Relaxed structures from a DFT study of Nb(OEt)5 adsorbed on bare Cu(111)

They can include metastable forms and reference structures, such as a clean host or a free molecule. Learned potentials proposed many of the starting structures, and made any amorphous part.

The free adsorbate (C10H25NbO5), relaxed in rev-vdW-DF2:
41
C10H25NbO5
Nb 0.388 0.285 -0.309
C -3.359 -0.49 -0.463
C -2.23 -0.882 -1.403
O -1.003 -1 -0.699
H -4.313 -0.428 -1.008
H -3.465 -1.232 0.342
H -3.158 0.49 -0.004
H -2.44 -1.861 -1.869
H -2.123 -0.138 -2.213
C 1.54 -3.24 1.745
C 0.528 -2.105 1.763
O 0.98 -1.019 0.99
H 2.506 -2.907 2.152
H 1.7 -3.596 0.717
H 1.179 -4.083 2.352
H 0.355 -1.766 2.803
H -0.443 -2.443 1.353
C -0.862 1.267 3.249
C 0.437 1.534 2.505
O 0.212 1.591 1.106
H -1.603 2.048 3.025
H -1.284 0.295 2.95
H -0.689 1.25 4.335
H 1.181 0.748 2.731
H 0.866 2.503 2.816
C 2.856 -1.923 -2.164
C 3.122 -0.731 -1.262
O 2.027 0.176 -1.279
H 1.972 -2.478 -1.818
H 2.678 -1.596 -3.198
H 3.718 -2.608 -2.158
H 3.294 -1.063 -0.223
H 4.015 -0.177 -1.599
C -0.858 3.751 -2.406
C -1.332 2.7 -1.415
O -0.471 1.587 -1.424
H -1.532 4.62 -2.391
H 0.155 4.09 -2.149
H -0.837 3.343 -3.426
H -2.358 2.373 -1.667
H -1.352 3.113 -0.388

The free adsorbate (C10H25NbO5), relaxed in vdW-DF2:
41
C10H25NbO5
Nb 0.37 0.282 -0.299
C -3.439 -0.44 -0.415
C -2.321 -0.895 -1.357
O -1.067 -1.008 -0.649
H -4.391 -0.392 -0.95
H -3.545 -1.139 0.418
H -3.222 0.551 -0.008
H -2.545 -1.883 -1.77
H -2.205 -0.193 -2.19
C 1.541 -3.312 1.685
C 0.568 -2.135 1.814
O 1.003 -1.032 1.016
H 2.542 -3.021 2.01
H 1.596 -3.647 0.647
H 1.204 -4.149 2.302
H 0.5 -1.811 2.86
H -0.435 -2.427 1.478
C -0.897 1.224 3.288
C 0.405 1.561 2.556
O 0.189 1.616 1.131
H -1.669 1.96 3.056
H -1.261 0.237 2.99
H -0.735 1.22 4.369
H 1.178 0.819 2.779
H 0.774 2.545 2.864
C 2.967 -1.928 -2.175
C 3.17 -0.712 -1.27
O 2.017 0.16 -1.311
H 2.113 -2.52 -1.835
H 2.784 -1.615 -3.205
H 3.856 -2.563 -2.156
H 3.337 -1.024 -0.233
H 4.029 -0.12 -1.6
C -0.816 3.775 -2.484
C -1.335 2.74 -1.482
O -0.479 1.594 -1.459
H -1.474 4.648 -2.496
H 0.189 4.099 -2.209
H -0.78 3.352 -3.489
H -2.349 2.421 -1.753
H -1.368 3.16 -0.469
